Relaxed structures from a DFT study of Pd at the Σ5 (210)[001] symmetric tilt grain boundary in fcc Cu

They can include metastable forms and reference structures, such as a clean host or a free molecule. Learned potentials proposed many of the starting structures, and made any amorphous part.

A slab (Cu179Pd), relaxed in r2SCAN with the first 30 atoms held:
180
Lattice="10.727 0 0 3.5757 7.9954 0 0 0 36.25" pbc="T T F"
Cu 2.678 0.809 16.051
Cu 6.254 0.809 16.051
Cu 9.829 0.809 16.051
Cu 4.466 4.806 16.051
Cu 8.042 4.806 16.051
Cu 11.617 4.806 16.051
Cu 4.466 2.399 16.594
Cu 8.042 2.399 16.594
Cu 11.617 2.399 16.594
Cu 6.254 6.396 16.594
Cu 9.829 6.396 16.594
Cu 13.405 6.396 16.594
Cu 2.678 3.949 17.728
Cu 6.254 3.949 17.728
Cu 9.829 3.949 17.728
Cu 4.466 7.947 17.728
Cu 8.042 7.947 17.728
Cu 11.617 7.947 17.728
Cu 4.466 2.401 18.861
Cu 8.042 2.401 18.861
Cu 11.617 2.401 18.861
Cu 6.254 6.399 18.861
Cu 9.829 6.399 18.861
Cu 13.405 6.399 18.861
Cu 2.678 0.811 19.405
Cu 6.254 0.811 19.405
Cu 9.829 0.811 19.405
Cu 4.466 4.809 19.405
Cu 8.042 4.809 19.405
Cu 11.617 4.809 19.405
Cu 0.887 1.621 6.489
Cu 4.463 1.621 6.49
Cu 8.039 1.621 6.49
Cu 2.675 5.619 6.49
Cu 6.251 5.619 6.49
Cu 9.826 5.619 6.49
Cu 2.675 3.202 7.163
Cu 6.251 3.202 7.163
Cu 9.826 3.202 7.163
Cu 4.463 7.2 7.164
Cu 8.039 7.2 7.164
Cu 11.614 7.2 7.163
Cu 2.675 0.787 7.912
Cu 6.251 0.787 7.912
Cu 9.827 0.787 7.912
Cu 4.463 4.785 7.912
Cu 8.039 4.785 7.912
Cu 11.614 4.784 7.912
Cu 4.463 2.421 8.767
Cu 8.039 2.421 8.767
Cu 11.614 2.421 8.767
Cu 6.251 6.419 8.767
Cu 9.827 6.419 8.767
Cu 13.402 6.419 8.767
Cu 0.888 0.017 9.56
Cu 4.464 0.017 9.56
Cu 8.039 0.017 9.56
Cu 2.676 4.014 9.56
Cu 6.252 4.014 9.56
Cu 9.827 4.014 9.56
Cu 2.677 1.606 10.35
Cu 6.252 1.606 10.35
Cu 9.828 1.606 10.35
Cu 4.465 5.604 10.351
Cu 8.04 5.604 10.35
Cu 11.616 5.604 10.35
Cu 4.465 3.206 11.157
Cu 8.041 3.205 11.158
Cu 11.616 3.205 11.157
Cu 6.253 7.203 11.158
Cu 9.829 7.203 11.157
Cu 13.404 7.203 11.158
Cu 0.889 0.811 11.953
Cu 4.465 0.811 11.952
Cu 8.041 0.811 11.952
Cu 2.677 4.809 11.952
Cu 6.253 4.809 11.952
Cu 9.829 4.809 11.952
Cu 2.677 2.417 12.757
Cu 6.253 2.417 12.757
Cu 9.828 2.417 12.757
Cu 4.465 6.414 12.757
Cu 8.041 6.414 12.757
Cu 11.616 6.414 12.757
Cu 2.677 0.017 13.564
Cu 6.253 0.017 13.564
Cu 9.828 0.017 13.564
Cu 4.465 4.015 13.564
Cu 8.041 4.015 13.564
Cu 11.616 4.015 13.564
Cu 0.89 1.601 14.327
Cu 4.465 1.602 14.327
Cu 8.04 1.601 14.326
Cu 2.677 5.599 14.326
Cu 6.253 5.599 14.327
Cu 9.829 5.599 14.326
Cu 2.678 3.241 15.162
Cu 6.254 3.241 15.162
Cu 9.83 3.24 15.162
Cu 4.466 7.238 15.163
Cu 8.042 7.239 15.162
Cu 11.617 7.238 15.162
Cu 2.678 3.239 20.295
Cu 6.254 3.239 20.295
Cu 9.83 3.24 20.294
Cu 4.466 7.238 20.294
Cu 8.041 7.238 20.295
Cu 11.617 7.238 20.294
Cu 0.89 1.601 21.132
Cu 4.464 1.601 21.132
Cu 8.041 1.601 21.133
Cu 2.678 5.599 21.133
Cu 6.253 5.598 21.131
Cu 9.829 5.599 21.132
Cu 2.676 0.017 21.887
Cu 6.252 0.018 21.884
Cu 9.828 0.018 21.884
Cu 4.463 4.015 21.885
Cu 8.04 4.015 21.884
Cu 11.616 4.016 21.886
Cu 2.676 2.416 22.707
Cu 6.251 2.416 22.703
Cu 9.828 2.417 22.703
Cu 4.464 6.414 22.703
Cu 8.038 6.414 22.702
Cu 11.616 6.414 22.701
Cu 0.889 0.81 23.506
Cu 4.463 0.809 23.506
Cu 8.039 0.809 23.507
Cu 2.677 4.807 23.509
Cu 6.251 4.806 23.505
Cu 9.827 4.807 23.507
Cu 4.463 3.209 24.293
Cu 8.039 3.209 24.291
Cu 11.616 3.209 24.293
Cu 6.251 7.207 24.294
Cu 9.827 7.207 24.289
Cu 13.403 7.207 24.289
Cu 2.675 1.603 25.113
Cu 6.25 1.606 25.103
Cu 9.827 1.606 25.103
Cu 4.463 5.604 25.105
Cu 8.038 5.605 25.103
Cu 11.615 5.604 25.102
Cu 0.886 0.004 25.902
Cu 4.462 0.003 25.902
Cu 8.038 0.002 25.902
Cu 2.675 3.999 25.906
Cu 6.25 4.003 25.903
Cu 9.825 4.003 25.902
Cu 4.461 2.414 26.696
Cu 8.037 2.417 26.691
Cu 11.612 2.415 26.696
Cu 6.248 6.413 26.696
Cu 9.825 6.413 26.693
Cu 13.401 6.413 26.694
Cu 2.673 0.815 27.505
Cu 6.256 0.82 27.489
Cu 9.818 0.819 27.489
Cu 4.462 4.815 27.49
Cu 8.035 4.817 27.489
Cu 11.613 4.815 27.486
Cu 2.672 3.181 28.345
Cu 6.252 3.191 28.342
Cu 9.821 3.187 28.34
Cu 4.455 7.183 28.327
Cu 8.042 7.185 28.326
Cu 11.612 7.181 28.345
Cu 0.86 1.615 29.088
Cu 4.486 1.616 29.087
Cu 8.037 1.601 29.09
Cu 2.673 5.599 29.086
Cu 6.249 5.597 29.095
Cu 9.824 5.602 29.085
Cu 6.248 0.015 29.77
Cu 9.824 0.013 29.77
Cu 4.457 4.019 29.769
Cu 8.041 4.019 29.77
Cu 11.61 4.024 29.766
Pd 2.673 0.036 29.936

A slab (Cu179Pd), relaxed in r2SCAN with the first 30 atoms held:
180
Lattice="10.727 0 0 3.5757 7.9954 0 0 0 36.25" pbc="T T F"
Cu 2.678 0.809 16.051
Cu 6.254 0.809 16.051
Cu 9.829 0.809 16.051
Cu 4.466 4.806 16.051
Cu 8.042 4.806 16.051
Cu 11.617 4.806 16.051
Cu 4.466 2.399 16.594
Cu 8.042 2.399 16.594
Cu 11.617 2.399 16.594
Cu 6.254 6.396 16.594
Cu 9.829 6.396 16.594
Cu 13.405 6.396 16.594
Cu 2.678 3.949 17.728
Cu 6.254 3.949 17.728
Cu 9.829 3.949 17.728
Cu 4.466 7.947 17.728
Cu 8.042 7.947 17.728
Cu 11.617 7.947 17.728
Cu 4.466 2.401 18.861
Cu 8.042 2.401 18.861
Cu 11.617 2.401 18.861
Cu 6.254 6.399 18.861
Cu 9.829 6.399 18.861
Cu 13.405 6.399 18.861
Cu 2.678 0.811 19.405
Cu 6.254 0.811 19.405
Cu 9.829 0.811 19.405
Cu 4.466 4.809 19.405
Cu 8.042 4.809 19.405
Cu 11.617 4.809 19.405
Pd 2.676 0.052 5.573
Cu 6.252 5.631 6.447
Cu 0.865 1.613 6.464
Cu 4.486 1.617 6.463
Cu 8.035 1.625 6.491
Cu 2.653 5.602 6.482
Cu 9.847 5.597 6.483
Cu 2.674 3.19 7.144
Cu 4.428 7.193 7.146
Cu 8.076 7.194 7.144
Cu 6.247 3.213 7.158
Cu 9.829 3.195 7.165
Cu 11.612 7.2 7.168
Cu 6.26 0.796 7.927
Cu 9.815 0.791 7.926
Cu 4.463 4.782 7.9
Cu 8.036 4.786 7.904
Cu 11.616 4.773 7.917
Cu 2.676 0.812 7.978
Cu 4.473 2.425 8.766
Cu 8.038 2.425 8.769
Cu 11.604 2.419 8.771
Cu 6.25 6.407 8.765
Cu 9.825 6.415 8.76
Cu 13.404 6.414 8.761
Cu 2.676 4.004 9.549
Cu 0.88 0.011 9.563
Cu 4.471 0.011 9.561
Cu 8.039 0.013 9.567
Cu 6.252 4.018 9.554
Cu 9.825 4.014 9.562
Cu 4.461 5.6 10.344
Cu 8.041 5.605 10.347
Cu 11.617 5.6 10.346
Cu 2.678 1.604 10.352
Cu 6.254 1.608 10.357
Cu 9.824 1.606 10.359
Cu 4.467 3.207 11.16
Cu 8.038 3.207 11.158
Cu 11.616 3.206 11.162
Cu 6.252 7.203 11.154
Cu 9.829 7.202 11.159
Cu 13.403 7.2 11.159
Cu 2.677 4.805 11.946
Cu 6.252 4.808 11.95
Cu 0.888 0.81 11.955
Cu 4.466 0.81 11.955
Cu 8.04 0.81 11.956
Cu 9.828 4.808 11.951
Cu 2.678 2.416 12.755
Cu 6.252 2.417 12.76
Cu 9.827 2.417 12.759
Cu 4.465 6.412 12.753
Cu 8.039 6.413 12.754
Cu 11.616 6.411 12.756
Cu 2.676 0.016 13.564
Cu 6.252 0.015 13.566
Cu 9.829 0.016 13.566
Cu 4.465 4.015 13.566
Cu 8.04 4.015 13.566
Cu 11.616 4.015 13.566
Cu 0.89 1.601 14.328
Cu 4.465 1.601 14.328
Cu 8.04 1.601 14.328
Cu 2.678 5.598 14.324
Cu 6.253 5.599 14.326
Cu 9.828 5.599 14.326
Cu 2.678 3.24 15.161
Cu 6.254 3.241 15.164
Cu 9.83 3.241 15.163
Cu 4.466 7.237 15.161
Cu 8.041 7.237 15.16
Cu 11.617 7.237 15.162
Cu 2.678 3.24 20.293
Cu 6.254 3.239 20.296
Cu 9.83 3.24 20.295
Cu 4.466 7.239 20.293
Cu 8.042 7.238 20.293
Cu 11.617 7.239 20.294
Cu 0.89 1.601 21.133
Cu 4.464 1.601 21.132
Cu 8.042 1.601 21.134
Cu 2.677 5.6 21.131
Cu 6.253 5.598 21.131
Cu 9.829 5.599 21.133
Cu 2.677 0.017 21.887
Cu 6.251 0.018 21.886
Cu 9.828 0.017 21.886
Cu 4.463 4.014 21.884
Cu 8.041 4.014 21.885
Cu 11.616 4.016 21.886
Cu 2.675 2.417 22.704
Cu 6.25 2.414 22.704
Cu 9.829 2.415 22.705
Cu 4.465 6.416 22.7
Cu 8.038 6.413 22.701
Cu 11.616 6.416 22.702
Cu 0.891 0.809 23.508
Cu 4.461 0.808 23.508
Cu 8.039 0.809 23.509
Cu 2.678 4.81 23.504
Cu 6.251 4.804 23.503
Cu 9.826 4.807 23.506
Cu 4.462 3.209 24.292
Cu 8.039 3.207 24.291
Cu 11.617 3.211 24.295
Cu 6.252 7.205 24.296
Cu 9.824 7.207 24.292
Cu 13.407 7.209 24.293
Cu 2.676 1.604 25.11
Cu 6.245 1.605 25.106
Cu 9.832 1.605 25.106
Cu 4.468 5.606 25.099
Cu 8.035 5.603 25.102
Cu 11.615 5.607 25.096
Cu 0.896 0.005 25.909
Cu 4.453 0.005 25.91
Cu 8.038 0.005 25.904
Cu 2.677 4.006 25.899
Cu 6.247 3.999 25.903
Cu 9.826 4 25.902
Cu 4.449 2.412 26.695
Cu 8.037 2.414 26.69
Cu 11.625 2.413 26.693
Cu 6.25 6.423 26.706
Cu 9.821 6.412 26.687
Cu 13.405 6.415 26.687
Cu 6.244 0.813 27.487
Cu 9.832 0.818 27.487
Cu 4.457 4.822 27.483
Cu 8.039 4.819 27.485
Cu 11.614 4.82 27.479
Cu 2.671 0.791 27.557
Cu 2.671 3.18 28.335
Cu 6.25 3.174 28.338
Cu 9.824 3.194 28.336
Cu 4.492 7.197 28.349
Cu 8.005 7.194 28.349
Cu 11.614 7.174 28.327
Cu 6.246 5.572 29.041
Cu 0.873 1.612 29.061
Cu 4.467 1.602 29.059
Cu 8.041 1.605 29.079
Cu 2.687 5.607 29.078
Cu 9.814 5.61 29.08
Cu 6.264 0.018 29.748
Cu 9.812 0.016 29.749
Cu 4.457 4.011 29.757
Cu 8.037 4.018 29.762
Cu 11.616 4.031 29.756

A slab (Cu180Pd), relaxed in r2SCAN with the first 30 atoms held:
181
Lattice="10.727 0 0 3.5757 7.9954 0 0 0 36.25" pbc="T T F"
Cu 2.678 0.809 16.051
Cu 6.254 0.809 16.051
Cu 9.829 0.809 16.051
Cu 4.466 4.806 16.051
Cu 8.042 4.806 16.051
Cu 11.617 4.806 16.051
Cu 4.466 2.399 16.594
Cu 8.042 2.399 16.594
Cu 11.617 2.399 16.594
Cu 6.254 6.396 16.594
Cu 9.829 6.396 16.594
Cu 13.405 6.396 16.594
Cu 2.678 3.949 17.728
Cu 6.254 3.949 17.728
Cu 9.829 3.949 17.728
Cu 4.466 7.947 17.728
Cu 8.042 7.947 17.728
Cu 11.617 7.947 17.728
Cu 4.466 2.401 18.861
Cu 8.042 2.401 18.861
Cu 11.617 2.401 18.861
Cu 6.254 6.399 18.861
Cu 9.829 6.399 18.861
Cu 13.405 6.399 18.861
Cu 2.678 0.811 19.405
Cu 6.254 0.811 19.405
Cu 9.829 0.811 19.405
Cu 4.466 4.809 19.405
Cu 8.042 4.809 19.405
Cu 11.617 4.809 19.405
Cu 0.887 1.622 6.489
Cu 4.463 1.622 6.489
Cu 8.039 1.621 6.489
Cu 2.675 5.619 6.49
Cu 6.251 5.619 6.489
Cu 9.826 5.619 6.489
Cu 2.675 3.203 7.163
Cu 6.251 3.203 7.163
Cu 9.826 3.203 7.162
Cu 4.463 7.201 7.163
Cu 8.039 7.201 7.163
Cu 11.614 7.2 7.162
Cu 2.675 0.788 7.912
Cu 6.251 0.787 7.912
Cu 9.826 0.787 7.911
Cu 4.463 4.785 7.912
Cu 8.039 4.785 7.912
Cu 11.614 4.785 7.912
Cu 4.463 2.421 8.767
Cu 8.039 2.421 8.767
Cu 11.614 2.421 8.767
Cu 6.251 6.419 8.767
Cu 9.827 6.419 8.766
Cu 13.403 6.419 8.767
Cu 0.888 0.017 9.559
Cu 4.464 0.017 9.559
Cu 8.04 0.017 9.559
Cu 2.676 4.015 9.56
Cu 6.252 4.015 9.559
Cu 9.827 4.015 9.559
Cu 6.253 1.606 10.35
Cu 9.828 1.606 10.35
Cu 11.616 5.604 10.35
Cu 2.677 1.606 10.35
Cu 4.465 5.604 10.35
Cu 8.04 5.604 10.35
Cu 4.465 3.206 11.157
Cu 8.041 3.206 11.158
Cu 11.616 3.206 11.157
Cu 6.253 7.204 11.158
Cu 9.829 7.204 11.157
Cu 13.404 7.204 11.157
Cu 0.889 0.811 11.952
Cu 4.465 0.811 11.952
Cu 8.041 0.811 11.952
Cu 2.677 4.809 11.952
Cu 6.253 4.809 11.952
Cu 9.828 4.809 11.952
Cu 2.677 2.417 12.756
Cu 6.253 2.417 12.756
Cu 9.828 2.417 12.756
Cu 4.465 6.415 12.757
Cu 8.041 6.415 12.756
Cu 11.616 6.415 12.756
Cu 2.677 0.018 13.564
Cu 6.253 0.017 13.564
Cu 9.829 0.017 13.564
Cu 4.465 4.015 13.564
Cu 8.041 4.015 13.564
Cu 11.616 4.015 13.564
Cu 0.889 1.602 14.327
Cu 4.465 1.602 14.326
Cu 8.041 1.602 14.326
Cu 2.677 5.599 14.327
Cu 6.253 5.599 14.326
Cu 9.829 5.599 14.326
Cu 2.678 3.241 15.162
Cu 6.254 3.241 15.162
Cu 9.829 3.241 15.162
Cu 4.466 7.238 15.162
Cu 8.042 7.239 15.162
Cu 11.617 7.238 15.162
Cu 2.678 3.24 20.294
Cu 6.254 3.241 20.293
Cu 9.829 3.24 20.294
Cu 4.466 7.238 20.294
Cu 8.042 7.239 20.294
Cu 11.617 7.238 20.293
Cu 0.889 1.601 21.134
Cu 4.466 1.601 21.133
Cu 8.041 1.601 21.134
Cu 2.677 5.6 21.132
Cu 6.254 5.6 21.132
Cu 9.829 5.599 21.134
Cu 2.676 0.018 21.886
Cu 6.253 0.017 21.888
Cu 9.828 0.018 21.887
Cu 4.465 4.016 21.884
Cu 8.04 4.016 21.885
Cu 11.616 4.016 21.884
Cu 2.676 2.417 22.701
Cu 6.252 2.417 22.702
Cu 9.827 2.417 22.704
Cu 4.463 6.416 22.702
Cu 8.04 6.416 22.702
Cu 11.615 6.416 22.702
Cu 0.887 0.81 23.511
Cu 4.464 0.808 23.508
Cu 8.039 0.809 23.512
Cu 2.676 4.809 23.504
Cu 6.251 4.81 23.506
Cu 9.828 4.808 23.509
Cu 4.463 3.211 24.288
Cu 8.038 3.211 24.29
Cu 11.616 3.211 24.289
Cu 6.251 7.209 24.293
Cu 9.828 7.206 24.299
Cu 13.402 7.209 24.295
Cu 2.677 1.607 25.102
Cu 6.25 1.606 25.102
Cu 9.826 1.607 25.107
Cu 4.461 5.608 25.103
Cu 8.039 5.606 25.1
Cu 11.617 5.608 25.102
Cu 0.888 0.006 25.909
Cu 4.464 0.002 25.909
Cu 8.036 0.002 25.913
Cu 2.676 4.006 25.899
Cu 6.247 4.003 25.898
Cu 9.827 4.001 25.903
Cu 4.461 2.414 26.688
Cu 8.03 2.412 26.692
Cu 11.62 2.412 26.693
Cu 6.248 6.415 26.693
Cu 9.825 6.405 26.706
Cu 13.402 6.419 26.701
Cu 2.672 0.818 27.496
Cu 6.251 0.818 27.495
Cu 9.824 0.81 27.494
Cu 4.461 4.822 27.487
Cu 8.028 4.817 27.488
Cu 11.622 4.822 27.491
Cu 2.681 3.196 28.329
Cu 6.238 3.191 28.332
Cu 9.826 3.212 28.279
Cu 8.039 7.173 28.34
Cu 4.458 7.182 28.353
Cu 11.612 7.182 28.355
Cu 0.924 1.597 29.111
Cu 4.458 1.606 29.084
Cu 8.001 1.597 29.11
Cu 2.667 5.611 29.095
Cu 6.254 5.594 29.089
Cu 9.825 5.591 29.11
Cu 2.693 0.001 29.774
Cu 6.227 0.008 29.775
Cu 9.826 0.032 29.812
Cu 4.456 4.029 29.766
Cu 8.019 4.011 29.796
Cu 11.634 4.015 29.798
Pd 9.827 2.446 30.682

A slab (Cu179Pd), relaxed in r2SCAN with the first 30 atoms held:
180
Lattice="10.727 0 0 3.5757 7.9954 0 0 0 36.25" pbc="T T F"
Cu 2.678 0.809 16.051
Cu 6.254 0.809 16.051
Cu 9.829 0.809 16.051
Cu 4.466 4.806 16.051
Cu 8.042 4.806 16.051
Cu 11.617 4.806 16.051
Cu 4.466 2.399 16.594
Cu 8.042 2.399 16.594
Cu 11.617 2.399 16.594
Cu 6.254 6.396 16.594
Cu 9.829 6.396 16.594
Cu 13.405 6.396 16.594
Cu 2.678 3.949 17.728
Cu 6.254 3.949 17.728
Cu 9.829 3.949 17.728
Cu 4.466 7.947 17.728
Cu 8.042 7.947 17.728
Cu 11.617 7.947 17.728
Cu 4.466 2.401 18.861
Cu 8.042 2.401 18.861
Cu 11.617 2.401 18.861
Cu 6.254 6.399 18.861
Cu 9.829 6.399 18.861
Cu 13.405 6.399 18.861
Cu 2.678 0.811 19.405
Cu 6.254 0.811 19.405
Cu 9.829 0.811 19.405
Cu 4.466 4.809 19.405
Cu 8.042 4.809 19.405
Cu 11.617 4.809 19.405
Cu 0.887 1.622 6.49
Cu 4.463 1.621 6.49
Cu 8.039 1.621 6.49
Cu 2.675 5.619 6.49
Cu 6.251 5.619 6.491
Cu 9.826 5.619 6.49
Cu 2.675 3.203 7.164
Cu 6.251 3.203 7.164
Cu 9.826 3.203 7.163
Cu 4.463 7.201 7.164
Cu 8.039 7.201 7.164
Cu 11.614 7.201 7.163
Cu 2.675 0.788 7.912
Cu 6.251 0.787 7.912
Cu 9.827 0.787 7.912
Cu 4.463 4.785 7.913
Cu 8.039 4.785 7.912
Cu 11.614 4.785 7.912
Cu 4.463 2.421 8.767
Cu 8.039 2.421 8.767
Cu 11.614 2.421 8.767
Cu 6.251 6.419 8.767
Cu 9.827 6.419 8.767
Cu 13.402 6.419 8.767
Cu 0.888 0.017 9.56
Cu 4.464 0.017 9.56
Cu 8.04 0.017 9.56
Cu 2.676 4.015 9.56
Cu 6.252 4.015 9.56
Cu 9.827 4.015 9.56
Cu 2.677 1.606 10.35
Cu 6.253 1.606 10.35
Cu 9.828 1.606 10.35
Cu 4.465 5.604 10.351
Cu 8.04 5.604 10.35
Cu 11.616 5.604 10.35
Cu 4.465 3.206 11.158
Cu 8.041 3.206 11.158
Cu 11.616 3.206 11.157
Cu 6.253 7.203 11.158
Cu 9.829 7.204 11.158
Cu 13.404 7.203 11.158
Cu 0.889 0.811 11.953
Cu 4.465 0.811 11.952
Cu 8.041 0.811 11.952
Cu 2.677 4.809 11.952
Cu 6.253 4.809 11.952
Cu 9.829 4.809 11.952
Cu 2.677 2.417 12.757
Cu 6.253 2.417 12.757
Cu 9.828 2.417 12.757
Cu 4.465 6.414 12.757
Cu 8.041 6.415 12.757
Cu 11.616 6.415 12.756
Cu 2.677 0.017 13.564
Cu 6.253 0.018 13.564
Cu 9.828 0.017 13.565
Cu 4.465 4.015 13.564
Cu 8.041 4.015 13.564
Cu 11.616 4.015 13.564
Cu 0.89 1.601 14.327
Cu 4.465 1.602 14.327
Cu 8.041 1.602 14.327
Cu 2.677 5.599 14.326
Cu 6.253 5.599 14.327
Cu 9.829 5.599 14.326
Cu 2.678 3.241 15.162
Cu 6.254 3.241 15.162
Cu 9.83 3.241 15.162
Cu 4.466 7.238 15.162
Cu 8.042 7.239 15.162
Cu 11.617 7.239 15.162
Cu 2.678 3.24 20.293
Cu 6.254 3.241 20.294
Cu 9.829 3.241 20.294
Cu 4.466 7.238 20.295
Cu 8.041 7.237 20.295
Cu 11.617 7.237 20.293
Cu 0.888 1.601 21.131
Cu 4.466 1.601 21.131
Cu 8.041 1.601 21.132
Cu 2.679 5.598 21.135
Cu 6.253 5.6 21.134
Cu 9.827 5.6 21.133
Cu 2.676 0.017 21.889
Cu 6.254 0.017 21.883
Cu 9.827 0.016 21.884
Cu 4.465 4.016 21.884
Cu 8.039 4.016 21.885
Cu 11.615 4.015 21.883
Cu 2.676 2.417 22.698
Cu 6.252 2.417 22.703
Cu 9.826 2.416 22.702
Cu 4.462 6.413 22.707
Cu 8.039 6.416 22.706
Cu 11.616 6.411 22.701
Cu 0.883 0.808 23.503
Cu 4.468 0.807 23.503
Cu 8.04 0.808 23.506
Cu 2.675 4.802 23.51
Cu 6.252 4.809 23.509
Cu 9.827 4.806 23.506
Cu 4.466 3.21 24.291
Cu 8.04 3.209 24.291
Cu 11.611 3.211 24.291
Cu 6.249 7.208 24.301
Cu 9.835 7.204 24.291
Cu 13.395 7.203 24.292
Cu 2.675 1.617 25.078
Cu 6.257 1.607 25.105
Cu 9.819 1.607 25.105
Cu 4.458 5.596 25.108
Cu 8.042 5.603 25.102
Cu 11.615 5.6 25.109
Cu 8.037 0.005 25.912
Cu 2.671 3.996 25.915
Cu 6.258 4.001 25.907
Cu 9.819 4.007 25.906
Cu 4.435 7.987 25.892
Cu 8.062 7.991 25.89
Cu 4.488 2.441 26.697
Cu 8.039 2.416 26.702
Cu 11.581 2.438 26.696
Cu 6.248 6.381 26.691
Cu 9.827 6.417 26.702
Cu 13.395 6.412 26.706
Pd 2.671 0.823 27.532
Cu 6.245 0.828 27.505
Cu 9.827 0.819 27.506
Cu 4.455 4.824 27.503
Cu 8.044 4.82 27.498
Cu 11.608 4.82 27.501
Cu 11.607 7.193 28.343
Cu 2.669 3.229 28.386
Cu 6.255 3.202 28.357
Cu 9.817 3.192 28.357
Cu 4.436 7.165 28.4
Cu 8.061 7.173 28.389
Cu 8.034 1.621 29.101
Cu 2.65 5.612 29.112
Cu 6.26 5.609 29.098
Cu 9.831 5.609 29.102
Cu 0.843 1.619 29.155
Cu 4.5 1.631 29.152
Cu 6.275 0.03 29.793
Cu 9.789 0.03 29.795
Cu 8.041 4.038 29.786
Cu 11.59 4.032 29.796
Cu 4.473 4.056 29.789
Cu 6.253 7.982 29.872
